Relaxed surfaces of CdTi8B14Sb (P-3m1)

Miller indices refer to the conventional cell with roughly a = 3.0 Å, c = 60.6 Å. A slab's termination, or an adsorbate's site, needn't be the most stable one. Unless it was free, the lattice is the bulk crystal's, which may come from another functional.

A (0001) slab (28 B, 2 Cd, 2 Sb and 16 Ti atoms), relaxed in r2SCAN:
48
Lattice="3.0399 0 0 -1.52 2.6326 0 0 0 71.5903" pbc="T T F"
Sb 1.52 0.878 7.356
Ti 0 0 9.697
B 0 1.755 11.235
B 1.52 0.878 11.251
Ti 0 0 12.858
B 1.52 0.878 14.472
B 0 1.755 14.471
Ti 0 0 16.085
B 1.52 0.878 17.688
B 0 1.755 17.689
Ti 0 0 19.295
B 1.52 0.878 20.902
B 0 1.755 20.904
Ti 0 0 22.512
B 1.52 0.878 24.116
B 0 1.755 24.118
Ti 0 0 25.719
B 1.52 0.878 27.331
B 0 1.755 27.334
Ti 0 0 28.945
B 1.52 0.878 30.556
B 0 1.755 30.567
Ti 0 0 32.088
Cd 1.52 0.878 34.505
Cd 0 1.755 37.086
Ti 0 0 39.503
B 1.52 0.878 41.024
B 0 1.755 41.035
Ti 0 0 42.645
B 1.52 0.878 44.256
B 0 1.755 44.259
Ti 0 0 45.871
B 1.52 0.878 47.472
B 0 1.755 47.474
Ti 0 0 49.079
B 1.52 0.878 50.687
B 0 1.755 50.688
Ti 0 0 52.296
B 1.52 0.878 53.901
B 0 1.755 53.902
Ti 0 0 55.506
B 1.52 0.878 57.119
B 0 1.755 57.118
Ti 0 0 58.732
B 0 1.755 60.339
B 1.52 0.878 60.355
Ti 0 0 61.893
Sb 0 1.755 64.234

A (10-12) slab (112 B, 8 Cd, 8 Sb and 64 Ti atoms), relaxed in r2SCAN with the first 88 atoms held:
192
Lattice="3.0399 0 0 0 61.3005 0 0 0 27.7892" pbc="T T F"
Ti 0 3.239 11.59
B 0 24.151 11.631
B 1.52 14.462 11.677
Ti 1.52 34.625 11.653
B 0 45.859 11.741
B 1.52 55.565 11.697
Ti 0 6.37 11.86
Ti 1.52 37.769 11.924
B 1.52 17.665 11.953
Sb 0 28.039 11.966
B 0 49.062 12.017
Ti 0 9.585 12.137
B 1.52 20.871 12.229
Ti 1.52 40.982 12.201
Cd 1.52 0.755 12.257
B 0 52.266 12.293
Ti 0 12.783 12.413
B 1.52 24.092 12.507
Ti 1.52 44.179 12.477
B 1.52 4.69 12.596
B 0 55.48 12.57
Ti 0 15.991 12.689
B 0 36.078 12.659
Ti 1.52 47.387 12.754
B 1.52 7.904 12.873
B 0 39.299 12.937
Cd 0 59.415 12.91
Ti 0 19.188 12.965
Ti 1.52 50.584 13.029
B 1.52 11.108 13.149
Ti 0 22.401 13.242
Sb 1.52 32.131 13.2
B 0 42.505 13.213
Ti 1.52 53.8 13.306
B 1.52 14.311 13.425
B 0 4.605 13.469
Ti 0 25.545 13.513
B 1.52 36.019 13.535
B 0 45.708 13.49
Ti 1.52 56.931 13.576
B 0 7.826 13.747
B 1.52 17.514 13.701
B 1.52 39.226 13.812
B 0 48.912 13.766
B 0 11.032 14.023
B 1.52 20.718 13.978
B 0 52.117 14.042
B 1.52 42.43 14.088
Ti 1.52 3.013 14.213
B 0 14.236 14.3
B 1.52 23.925 14.254
Ti 0 34.399 14.276
B 0 55.339 14.32
B 1.52 45.633 14.364
Ti 1.52 6.144 14.483
Ti 0 37.543 14.547
B 0 17.439 14.576
Sb 1.52 27.812 14.589
B 1.52 48.836 14.64
Ti 1.52 9.359 14.76
Ti 0 40.756 14.824
Cd 0 0.529 14.879
B 0 20.645 14.852
B 1.52 52.04 14.916
Ti 1.52 12.557 15.036
B 0 23.866 15.13
Ti 0 43.953 15.1
B 0 4.464 15.219
B 1.52 55.253 15.193
Ti 1.52 15.765 15.312
B 1.52 35.852 15.282
Ti 0 47.161 15.377
B 0 7.677 15.496
Cd 1.52 59.189 15.533
Ti 1.52 18.961 15.588
B 1.52 39.073 15.56
Ti 0 50.358 15.652
B 0 10.882 15.772
Sb 0 31.905 15.823
B 1.52 42.279 15.836
Ti 1.52 22.175 15.865
Ti 0 53.573 15.929
B 0 14.085 16.048
B 1.52 4.378 16.092
Ti 1.52 25.319 16.136
B 1.52 45.482 16.113
B 0 35.793 16.158
Ti 0 56.705 16.199
Sb 1.52 36.407 7.149
B 1.52 5.091 7.668
B 0 39.8 7.977
B 0 5.051 8.181
B 1.52 11.507 8.181
B 0 42.967 8.256
B 1.52 14.772 8.465
B 1.52 39.67 8.493
B 0 11.406 8.703
B 1.52 42.991 8.795
Ti 1.52 3.402 9.038
B 0 14.779 9
Ti 0 34.929 9.059
B 0 52.542 9.099
Ti 1.52 6.576 9.317
B 1.52 24.335 9.307
Ti 0 37.951 9.3
Cd 0 0.894 9.525
Ti 1.52 9.777 9.594
Ti 0 41.239 9.625
B 1.52 52.5 9.618
Ti 1.52 13.009 9.805
B 0 24.314 9.824
Ti 0 44.442 9.93
B 0 4.901 9.975
Cd 1.52 59.583 10.043
Ti 1.52 16.233 10.149
B 1.52 36.302 10.092
B 0 8.12 10.248
Sb 0 32.464 10.194
B 1.52 39.514 10.287
Ti 0 47.599 10.293
B 0 11.314 10.514
Ti 1.52 19.399 10.505
Ti 0 50.815 10.479
B 1.52 42.769 10.59
Ti 1.52 22.624 10.701
B 0 14.557 10.801
Ti 0 54.016 10.767
B 1.52 4.838 10.852
Ti 1.52 25.775 10.946
B 0 36.257 10.905
B 1.52 45.965 10.868
B 1.52 8.045 11.112
B 0 17.766 11.077
B 1.52 49.119 11.131
Ti 0 57.179 11.077
B 0 39.447 11.171
B 0 20.921 11.342
B 1.52 11.25 11.391
B 1.52 52.34 11.419
B 0 42.678 11.461
B 0 17.266 16.328
B 1.52 7.603 16.37
B 0 39.022 16.447
B 1.52 48.694 16.398
B 0 20.497 16.618
Ti 0 2.765 16.712
B 1.52 10.825 16.658
B 0 42.178 16.712
B 1.52 51.898 16.677
Ti 1.52 34.168 16.843
B 1.52 13.978 16.921
B 0 23.687 16.884
B 1.52 55.106 16.937
Ti 0 5.928 17.022
B 0 45.386 16.988
Ti 1.52 37.32 17.088
B 1.52 17.175 17.2
Ti 0 9.129 17.31
Ti 1.52 40.545 17.285
B 0 48.63 17.275
Ti 0 12.345 17.496
B 1.52 20.429 17.502
B 0 51.824 17.541
Sb 0 27.48 17.595
Ti 1.52 43.711 17.64
Cd 1.52 0.36 17.746
B 1.52 23.642 17.697
B 0 55.042 17.814
Ti 0 15.501 17.859
B 0 35.63 17.965
Ti 1.52 46.934 17.984
B 1.52 7.444 18.171
Ti 0 18.705 18.165
Ti 1.52 50.167 18.195
Cd 0 59.05 18.264
Ti 0 21.993 18.489
B 1.52 35.609 18.483
Ti 1.52 53.367 18.472
B 0 7.402 18.69
Ti 0 25.015 18.73
B 0 45.164 18.789
Ti 1.52 56.542 18.751
B 1.52 16.952 18.994
B 0 48.538 19.086
B 1.52 20.274 19.296
B 1.52 45.172 19.324
B 0 16.977 19.533
B 1.52 48.437 19.609
B 0 54.893 19.608
B 0 20.144 19.812
B 1.52 54.853 20.121
Sb 1.52 23.536 20.64

A (01-19) slab (140 B, 10 Cd, 10 Sb and 80 Ti atoms), relaxed in r2SCAN with the first 86 atoms held:
240
Lattice="3.0399 0 0 -1.52 65.509 0 0 0 26.962" pbc="T T F"
B 1.52 22.579 11.207
B 0 49.226 11.224
B 0 5.35 11.302
Ti 1.52 17.426 11.324
B 1.52 56.192 11.345
B 1.52 12.298 11.431
Sb 1.52 26.837 11.438
Cd 0 63.218 11.443
Ti 0 24.327 11.47
B 0 19.246 11.559
B 1.52 35.644 11.786
B 0 42.596 11.913
Ti 0 37.459 12.024
B 1.52 49.543 12.042
B 1.52 5.666 12.121
Ti 1.52 0.598 12.205
B 0 12.616 12.249
Ti 1.52 44.409 12.151
B 0 56.5 12.167
B 1.52 39.278 12.259
Ti 0 51.355 12.28
Ti 0 7.488 12.355
B 1.52 19.565 12.376
B 0 46.228 12.387
Ti 1.52 58.246 12.431
B 0 2.344 12.469
Ti 1.52 14.435 12.484
B 1.52 53.178 12.514
B 1.52 9.301 12.593
Ti 0 21.385 12.612
B 0 16.248 12.722
B 1.52 23.199 12.849
B 0 39.598 13.076
Sb 1.52 32.007 13.197
Ti 0 34.516 13.165
B 1.52 46.545 13.205
Cd 1.52 61.135 13.192
B 1.52 2.651 13.291
Ti 1.52 41.418 13.311
B 0 53.493 13.333
B 0 9.618 13.412
B 1.52 36.264 13.428
Ti 0 48.363 13.441
Ti 0 4.48 13.522
B 1.52 16.566 13.54
B 0 43.23 13.55
Ti 1.52 11.432 13.649
Ti 1.52 55.316 13.567
B 0 23.532 13.661
B 1.52 50.178 13.678
B 1.52 6.302 13.757
Ti 0 18.378 13.778
B 0 57.145 13.799
B 0 13.251 13.885
Ti 1.52 25.279 13.925
Sb 0 27.789 13.892
Cd 1.52 64.17 13.897
B 1.52 20.198 14.013
B 0 36.597 14.241
B 1.52 43.548 14.368
Ti 1.52 38.411 14.478
B 0 50.495 14.496
B 0 6.618 14.575
Ti 0 45.361 14.605
B 1.52 57.452 14.621
Ti 0 1.55 14.659
B 1.52 13.568 14.703
B 0 40.231 14.713
Ti 1.52 52.307 14.734
Ti 1.52 8.441 14.81
B 0 20.517 14.831
B 1.52 47.18 14.841
B 1.52 3.296 14.923
Ti 0 15.387 14.939
Ti 0 59.198 14.885
B 0 10.253 15.048
B 0 54.13 14.969
Ti 1.52 22.337 15.066
B 1.52 17.2 15.177
B 0 24.151 15.304
B 1.52 40.55 15.531
Ti 1.52 35.469 15.619
Cd 0 62.087 15.647
B 0 3.603 15.745
Sb 0 32.959 15.652
B 0 47.497 15.659
Sb 1.52 32.182 5.677
Ti 0 49.588 7.505
Ti 0 5.726 7.58
B 1.52 17.768 7.552
B 1.52 37.535 7.61
Ti 1.52 12.631 7.707
Ti 0 19.41 7.742
B 0 44.483 7.738
B 1.52 51.227 7.689
Ti 1.52 56.485 7.749
B 0 0.604 7.797
B 1.52 7.359 7.766
B 0 14.229 7.886
B 1.52 21.137 8.023
Ti 0 32.912 7.967
B 0 37.761 8.068
B 1.52 44.684 8.217
B 1.52 0.814 8.294
Cd 1.52 59.341 8.333
B 0 7.783 8.431
B 0 51.646 8.352
B 1.52 14.692 8.538
Ti 1.52 39.647 8.479
B 0 21.577 8.645
Sb 0 25.64 8.646
B 1.52 34.381 8.602
Ti 0 46.543 8.604
Ti 0 2.649 8.67
B 0 41.292 8.726
Ti 1.52 53.396 8.722
B 1.52 4.452 8.825
Ti 1.52 9.535 8.808
Ti 0 16.516 8.812
B 1.52 48.325 8.751
Cd 1.52 62.311 8.797
B 0 55.194 8.875
B 0 11.351 8.955
Ti 1.52 23.28 9.044
B 1.52 18.304 9.157
B 0 34.736 9.297
B 1.52 41.675 9.417
Ti 1.52 36.521 9.596
B 0 48.635 9.575
B 0 4.753 9.651
Ti 0 43.461 9.71
B 1.52 55.504 9.722
Ti 1.52 65.165 9.727
B 1.52 11.678 9.779
B 0 38.366 9.783
Ti 1.52 6.552 9.942
B 1.52 45.295 9.917
Ti 1.52 50.42 9.865
Ti 0 57.266 9.903
B 1.52 1.406 9.994
B 0 18.617 9.952
Sb 0 31.073 10.044
B 0 8.365 10.141
Ti 0 13.473 10.065
B 0 52.234 10.065
B 1.52 15.32 10.232
Ti 1.52 20.418 10.214
B 0 22.23 10.383
B 1.52 38.669 10.619
Ti 1.52 33.536 10.698
B 0 45.612 10.74
B 0 1.71 10.819
Cd 0 60.196 10.781
Ti 0 40.475 10.902
B 1.52 52.549 10.877
B 1.52 8.681 10.953
B 0 35.292 10.975
Ti 1.52 47.436 10.985
Ti 1.52 3.545 11.068
B 0 15.624 11.06
B 1.52 42.281 11.1
Ti 0 54.36 11.112
Ti 0 10.488 11.183
Ti 0 42.362 15.775
B 1.52 54.446 15.784
B 1.52 10.576 15.86
B 0 37.224 15.89
Ti 1.52 49.29 15.898
Ti 1.52 5.419 15.964
B 0 17.532 15.997
B 1.52 44.167 16.009
Ti 0 56.264 15.976
Ti 0 12.387 16.058
B 1.52 24.463 16.147
B 0 51.114 16.144
B 0 7.246 16.219
Ti 1.52 19.329 16.18
B 1.52 14.198 16.345
B 1.52 58.081 16.26
Cd 0 65.096 16.298
B 0 21.133 16.432
Ti 0 26.224 16.397
B 1.52 37.558 16.701
B 0 44.483 16.82
Sb 1.52 28.796 16.868
Ti 0 39.387 16.889
B 1.52 7.562 17.041
Ti 1.52 46.296 17.019
B 1.52 51.43 16.968
B 0 58.37 17.1
Ti 1.52 2.498 17.17
B 0 14.505 17.18
B 1.52 21.437 17.225
B 1.52 41.181 17.174
Ti 0 53.271 17.179
Ti 0 9.402 17.25
B 0 48.084 17.309
Ti 1.52 60.14 17.334
B 0 4.26 17.365
Ti 1.52 16.373 17.384
B 1.52 11.191 17.541
B 1.52 55.066 17.469
Ti 0 23.21 17.56
B 0 18.187 17.687
B 1.52 25.013 17.839
Ti 0 36.488 18.044
B 0 41.503 17.999
B 1.52 48.394 18.134
B 1.52 4.558 18.208
B 0 11.572 18.235
Ti 1.52 43.314 18.154
B 0 55.438 18.16
Ti 0 50.178 18.28
Cd 1.52 62.976 18.307
Ti 0 6.327 18.358
B 1.52 18.569 18.356
B 1.52 38.181 18.421
Ti 1.52 57.105 18.415
Ti 1.52 13.22 18.48
B 0 25.46 18.506
Sb 1.52 34.144 18.464
B 0 45.064 18.533
Ti 0 20.309 18.643
B 1.52 8.186 18.741
B 1.52 52.037 18.67
Cd 0 0.427 18.755
B 1.52 21.945 18.835
B 0 58.983 18.802
B 0 15.114 18.896
Ti 1.52 26.904 19.038
B 0 38.617 19.07
B 0 52.235 19.15
B 0 8.397 19.219
Ti 1.52 40.246 19.248
B 1.52 45.485 19.196
Ti 0 3.273 19.338
B 1.52 59.216 19.274
B 1.52 15.339 19.356
Ti 0 47.122 19.378
Sb 0 29.21 19.769

A (01-19) slab (140 B, 10 Cd, 10 Sb and 80 Ti atoms), relaxed in r2SCAN with the first 84 atoms held:
240
Lattice="3.0399 0 0 -1.52 65.509 0 0 0 26.9627" pbc="T T F"
B 0 52.225 11.224
B 0 8.349 11.303
Ti 1.52 20.433 11.321
B 1.52 15.296 11.431
B 0 22.247 11.558
B 1.52 38.645 11.786
Sb 0 31.055 11.907
Ti 1.52 33.564 11.874
B 0 45.593 11.914
Cd 0 60.183 11.902
B 0 1.699 12
Ti 0 40.466 12.021
B 1.52 52.541 12.042
B 1.52 8.666 12.121
B 0 35.312 12.137
Ti 1.52 47.411 12.15
Ti 1.52 3.528 12.232
B 0 15.613 12.249
B 1.52 42.278 12.259
Ti 0 54.364 12.277
Ti 0 10.48 12.358
B 1.52 22.579 12.371
B 0 49.226 12.387
B 0 5.35 12.466
Ti 1.52 17.426 12.488
B 1.52 56.192 12.508
B 1.52 12.298 12.594
Ti 0 24.327 12.634
Sb 1.52 26.837 12.602
Cd 0 63.218 12.607
B 0 19.246 12.723
B 1.52 35.644 12.95
B 0 42.596 13.077
Ti 0 37.459 13.187
B 1.52 49.543 13.206
B 1.52 5.666 13.285
Ti 1.52 44.409 13.315
B 0 56.5 13.33
Ti 1.52 0.598 13.368
B 0 12.616 13.412
B 1.52 39.278 13.422
Ti 0 51.355 13.444
Ti 0 7.488 13.519
B 1.52 19.565 13.54
B 0 2.344 13.632
Ti 1.52 14.435 13.648
B 0 46.228 13.55
Ti 1.52 58.246 13.594
B 1.52 53.178 13.678
B 1.52 9.301 13.757
Ti 0 21.385 13.775
B 0 16.248 13.886
B 1.52 23.199 14.013
B 0 39.598 14.24
Ti 0 34.516 14.329
Sb 1.52 32.007 14.361
B 1.52 46.545 14.368
Cd 1.52 61.135 14.356
B 1.52 2.651 14.454
Ti 1.52 41.418 14.475
B 0 53.493 14.497
B 0 9.618 14.575
B 1.52 36.264 14.592
Ti 0 48.363 14.604
Ti 0 4.48 14.686
B 1.52 16.566 14.704
B 0 43.23 14.713
Ti 1.52 55.316 14.731
Ti 1.52 11.432 14.813
B 0 23.532 14.825
B 1.52 50.178 14.842
B 1.52 6.302 14.92
Ti 0 18.378 14.942
B 0 13.251 15.049
B 0 57.145 14.963
Ti 1.52 25.279 15.088
Sb 0 27.789 15.056
Cd 1.52 64.17 15.061
B 1.52 20.198 15.177
B 0 36.597 15.404
B 1.52 43.548 15.531
Ti 1.52 38.411 15.642
B 0 6.618 15.739
B 0 50.495 15.66
Sb 1.52 24.547 7.22
Ti 0 52.568 7.503
Ti 0 8.72 7.584
B 1.52 20.609 7.576
B 1.52 40.517 7.604
Ti 1.52 15.6 7.708
Ti 0 22.157 7.681
B 0 47.474 7.738
B 1.52 54.215 7.683
Cd 0 61.334 7.689
B 0 3.595 7.82
B 1.52 10.359 7.765
B 0 17.193 7.895
B 1.52 33.96 8.077
B 0 40.744 8.064
B 1.52 47.677 8.217
B 1.52 3.796 8.297
Ti 0 35.609 8.309
B 0 54.641 8.327
B 0 10.779 8.43
B 1.52 17.654 8.546
Ti 1.52 42.636 8.481
Ti 0 64.296 8.501
B 1.52 37.305 8.613
Ti 0 49.537 8.605
Ti 0 5.659 8.684
B 0 44.284 8.726
B 0 0.331 8.805
B 1.52 7.447 8.827
Ti 1.52 12.529 8.809
Ti 0 19.452 8.84
B 1.52 51.315 8.754
Ti 1.52 56.307 8.756
B 0 14.335 8.963
B 1.52 21.233 9.15
Sb 1.52 30.264 9.138
Ti 0 32.735 9.195
Cd 1.52 59.162 9.214
B 0 37.687 9.288
B 1.52 44.665 9.419
B 1.52 0.725 9.527
Ti 1.52 39.494 9.583
B 0 51.627 9.578
B 0 7.756 9.654
B 1.52 34.424 9.712
Ti 0 46.455 9.709
Ti 0 2.565 9.785
B 1.52 14.665 9.785
B 0 41.35 9.781
Ti 1.52 9.545 9.943
B 0 21.598 9.932
Sb 0 25.778 9.873
B 1.52 48.29 9.918
Ti 1.52 53.414 9.863
B 1.52 4.412 9.995
B 0 11.36 10.143
Ti 0 16.454 10.072
Ti 1.52 23.332 10.146
B 0 55.226 10.063
Cd 1.52 62.269 10.147
B 1.52 18.296 10.245
B 0 34.717 10.51
B 1.52 41.656 10.617
B 0 48.608 10.74
B 0 4.725 10.82
Ti 1.52 36.515 10.784
Ti 0 43.462 10.904
B 1.52 55.541 10.88
B 1.52 11.678 10.954
B 0 38.321 10.967
Ti 1.52 50.425 10.989
Ti 1.52 65.144 10.962
Ti 1.52 6.558 11.061
B 0 18.607 11.074
B 1.52 45.274 11.101
Ti 0 57.288 11.1
B 1.52 1.379 11.179
Ti 0 13.485 11.188
Ti 0 45.359 15.775
B 1.52 57.464 15.783
Ti 0 1.555 15.863
B 1.52 13.569 15.862
B 0 40.237 15.889
Ti 1.52 52.286 15.901
Ti 1.52 8.419 15.973
B 0 20.522 15.995
B 1.52 47.165 16.009
Ti 0 59.209 16.001
B 1.52 3.303 16.082
Ti 0 15.381 16.059
B 0 54.118 16.143
B 0 10.236 16.223
Ti 1.52 22.328 16.179
B 1.52 17.188 16.345
B 0 24.126 16.453
B 1.52 40.547 16.718
Ti 1.52 35.512 16.817
B 0 47.484 16.819
Cd 0 62.083 16.815
B 0 3.617 16.9
Ti 0 42.389 16.89
B 1.52 10.554 17.044
B 0 37.245 17.031
Ti 1.52 49.298 17.019
B 1.52 54.432 16.968
Ti 1.52 5.43 17.099
Sb 0 33.065 17.09
B 0 17.494 17.182
B 1.52 44.179 17.178
Ti 0 56.278 17.178
Ti 0 12.389 17.254
B 1.52 24.419 17.251
B 0 51.088 17.309
B 0 7.217 17.384
Ti 1.52 19.349 17.379
B 1.52 58.119 17.436
B 1.52 14.179 17.544
B 0 21.156 17.674
Cd 0 65.191 17.748
Ti 0 26.108 17.767
Sb 1.52 28.58 17.824
B 1.52 37.61 17.813
B 0 44.509 18
Ti 0 39.392 18.123
B 1.52 51.397 18.136
Ti 1.52 2.537 18.207
B 1.52 7.529 18.209
B 0 14.56 18.237
Ti 1.52 46.315 18.154
B 0 58.513 18.158
B 1.52 21.538 18.35
Ti 0 53.184 18.279
Ti 0 9.307 18.358
B 1.52 41.189 18.416
Ti 1.52 16.208 18.481
B 0 48.065 18.533
Ti 1.52 60.057 18.461
B 0 4.203 18.636
B 1.52 11.167 18.746
Ti 0 23.235 18.653
B 1.52 55.047 18.665
B 0 18.1 18.899
B 1.52 24.884 18.886
B 0 41.65 19.068
B 0 55.249 19.142
B 0 11.369 19.224
B 1.52 48.485 19.197
B 1.52 4.629 19.28
Ti 0 36.687 19.282
Ti 1.52 43.243 19.254
Cd 1.52 63.018 19.273
B 1.52 18.326 19.358
B 1.52 38.235 19.386
Ti 0 50.123 19.379
Ti 0 6.276 19.46
Sb 1.52 34.297 19.743
